Relaxed surfaces of Mn13Al11Cu4Te32 (P-4)

Miller indices refer to the conventional cell with roughly a = 8.6 Å, c = 24.4 Å. A slab's termination, or an adsorbate's site, needn't be the most stable one. Unless it was free, the lattice is the bulk crystal's, which may come from another functional.

A (001) slab (11 Al, 4 Cu, 13 Mn and 32 Te atoms, net moment 14.2 μB), relaxed in r2SCAN+rVV10 with the first 42 atoms held:
60
Lattice="8.611 0 0 0 8.611 0 0 0 38.5692" pbc="T T F"
Te 6.406 0.101 11.692
Te 6.513 4.214 11.699
Te 2.098 4.397 11.699
Te 2.205 8.51 11.692
Al 2.147 2.145 13.083
Al 6.464 6.466 13.083
Te 4.413 2.13 14.411
Te 8.503 2.157 14.435
Te 0.109 6.454 14.435
Te 4.198 6.481 14.411
Cu 4.306 0 15.85
Cu 0 4.306 15.844
Al 4.306 4.306 15.849
Al 0 0 15.907
Te 6.396 0.006 17.406
Te 2.118 4.313 17.362
Te 6.493 4.299 17.362
Te 2.215 8.605 17.406
Mn 2.157 2.175 18.978
Mn 6.458 2.175 18.985
Mn 2.153 6.436 18.985
Mn 6.454 6.436 18.978
Te 0.004 2.137 20.613
Te 8.607 6.474 20.613
Te 4.3 2.186 20.696
Te 4.311 6.425 20.696
Mn 0 4.306 22.177
Mn 0 0 22.256
Mn 4.306 0 22.336
Al 4.306 4.306 22.256
Te 2.186 4.311 23.816
Te 6.425 4.3 23.816
Te 6.474 0.004 23.9
Te 2.137 8.607 23.9
Mn 2.175 2.153 25.528
Mn 6.436 2.157 25.535
Mn 2.175 6.454 25.535
Mn 6.436 6.458 25.528
Te 0.006 2.215 27.107
Te 8.605 6.396 27.107
Te 4.299 2.118 27.15
Te 4.313 6.493 27.15
Te 0.004 6.414 8.381
Te 4.3 6.502 8.384
Te 4.283 2.071 8.566
Te 0.025 2.244 8.56
Al 6.461 2.157 9.858
Al 0.1 4.483 10.032
Mn 4.218 4.457 10.036
Al 4.207 8.438 10.03
Mn 0.088 8.466 10.026
Cu 4.234 0.016 28.725
Al 8.343 0.123 28.722
Cu 0.212 4.338 28.742
Al 4.642 4.195 28.764
Al 2.079 6.346 29.04
Te 1.981 0.019 30.119
Te 2.402 4.131 30.206
Te 6.714 4.377 30.203
Te 6.3 8.535 30.191

A (001) slab (11 Al, 4 Cu, 13 Mn and 32 Te atoms, net moment 16 μB), relaxed in r2SCAN+rVV10 with the first 38 atoms held:
60
Lattice="8.611 0 0 0 8.611 0 0 0 37.1851" pbc="T T F"
Al 2.147 2.145 11.699
Al 6.464 6.466 11.699
Te 4.413 2.13 13.027
Te 4.198 6.481 13.027
Te 8.503 2.157 13.051
Te 0.109 6.454 13.051
Al 0 0 14.523
Cu 4.306 0 14.466
Cu 0 4.306 14.46
Al 4.306 4.306 14.465
Te 6.396 0.006 16.022
Te 2.118 4.313 15.978
Te 6.493 4.299 15.978
Te 2.215 8.605 16.022
Mn 2.157 2.175 17.593
Mn 6.458 2.175 17.6
Mn 2.153 6.436 17.6
Mn 6.454 6.436 17.593
Te 0.004 2.137 19.229
Te 8.607 6.474 19.229
Te 4.3 2.186 19.312
Te 4.311 6.425 19.312
Mn 0 4.306 20.793
Mn 0 0 20.872
Al 4.306 4.306 20.872
Mn 4.306 0 20.952
Te 2.186 4.311 22.432
Te 6.425 4.3 22.432
Te 6.474 0.004 22.516
Te 2.137 8.607 22.516
Mn 2.175 2.153 24.144
Mn 6.436 6.458 24.144
Mn 6.436 2.157 24.151
Mn 2.175 6.454 24.151
Te 0.006 2.215 25.722
Te 8.605 6.396 25.722
Te 4.299 2.118 25.766
Te 4.313 6.493 25.766
Te 4.95 2.089 7.088
Te 7.957 2.225 7.081
Te 0.655 6.386 7.081
Te 3.661 6.522 7.088
Mn 0 0 8.595
Mn 4.306 4.306 8.619
Al 4.306 0 8.67
Al 0 4.306 8.669
Te 6.422 0.017 10.222
Te 2.106 4.317 10.234
Te 6.505 4.294 10.234
Te 2.189 8.594 10.222
Al 0 0 27.207
Cu 4.306 0 27.272
Al 4.306 4.306 27.258
Cu 0 4.306 27.403
Te 6.465 0.06 28.705
Te 2.146 8.551 28.705
Te 2.221 3.978 28.834
Te 6.39 4.633 28.834
Al 7.721 2.385 28.996
Al 0.89 6.226 28.996
